Relaxed crystal structures

MgZr2Tl (P4/mmm), relaxed in r2SCAN:
{"group": "P4/mmm", "cell": {"a": 3.176, "c": 8.947}, "sites": [["Mg", "1a", 0, 0, 0], ["Tl", "1b", 0, 0, 0.5], ["Zr", "2h", 0.5, 0.5, 0.255]]}

Mg2HfTl (P4/mmm), relaxed in r2SCAN:
{"group": "P4/mmm", "cell": {"a": 4.352, "c": 4.474}, "sites": [["Hf", "1a", 0, 0, 0], ["Tl", "1c", 0.5, 0.5, 0], ["Mg", "2e", 0, 0.5, 0.5]]}

MgTl2Bi (P4/mmm), relaxed in r2SCAN:
{"group": "P4/mmm", "cell": {"a": 4.582, "c": 5.467}, "sites": [["Mg", "1a", 0, 0, 0], ["Bi", "1c", 0.5, 0.5, 0], ["Tl", "2e", 0, 0.5, 0.5]]}

La2MgTl (Fm-3m), relaxed in PBEsol:
{"group": "Fm-3m", "cell": {"a": 7.814}, "sites": [["Tl", "4a", 0, 0, 0], ["Mg", "4b", 0.5, 0.5, 0.5], ["La", "8c", 0.25, 0.25, 0.25]]}

Sc2MgTl (Fm-3m), relaxed in PBEsol:
{"group": "Fm-3m", "cell": {"a": 7.055}, "sites": [["Tl", "4a", 0, 0, 0], ["Mg", "4b", 0.5, 0.5, 0.5], ["Sc", "8c", 0.25, 0.25, 0.25]]}

Mg2TlGa (Fm-3m), relaxed in PBEsol:
{"group": "Fm-3m", "cell": {"a": 6.981}, "sites": [["Tl", "4a", 0, 0, 0], ["Ga", "4b", 0.5, 0.5, 0.5], ["Mg", "8c", 0.25, 0.25, 0.25]]}

Mg2TlAl (Fm-3m), relaxed in r2SCAN:
{"group": "Fm-3m", "cell": {"a": 7.03}, "sites": [["Tl", "4a", 0, 0, 0], ["Al", "4b", 0.5, 0.5, 0.5], ["Mg", "8c", 0.25, 0.25, 0.25]]}

MgTlIn2 (P4/mmm), relaxed in PBEsol:
{"group": "P4/mmm", "cell": {"a": 4.563, "c": 4.735}, "sites": [["Mg", "1a", 0, 0, 0], ["Tl", "1c", 0.5, 0.5, 0], ["In", "2e", 0, 0.5, 0.5]]}

Mg3Tl (Fm-3m), relaxed in PBEsol:
{"group": "Fm-3m", "cell": {"a": 7.142}, "sites": [["Tl", "4a", 0, 0, 0], ["Mg", "4b", 0.5, 0.5, 0.5], ["Mg", "8c", 0.25, 0.25, 0.25]]}

Mg2TlGa (Fm-3m), relaxed in r2SCAN:
{"group": "Fm-3m", "cell": {"a": 6.989}, "sites": [["Tl", "4a", 0, 0, 0], ["Ga", "4b", 0.5, 0.5, 0.5], ["Mg", "8c", 0.25, 0.25, 0.25]]}
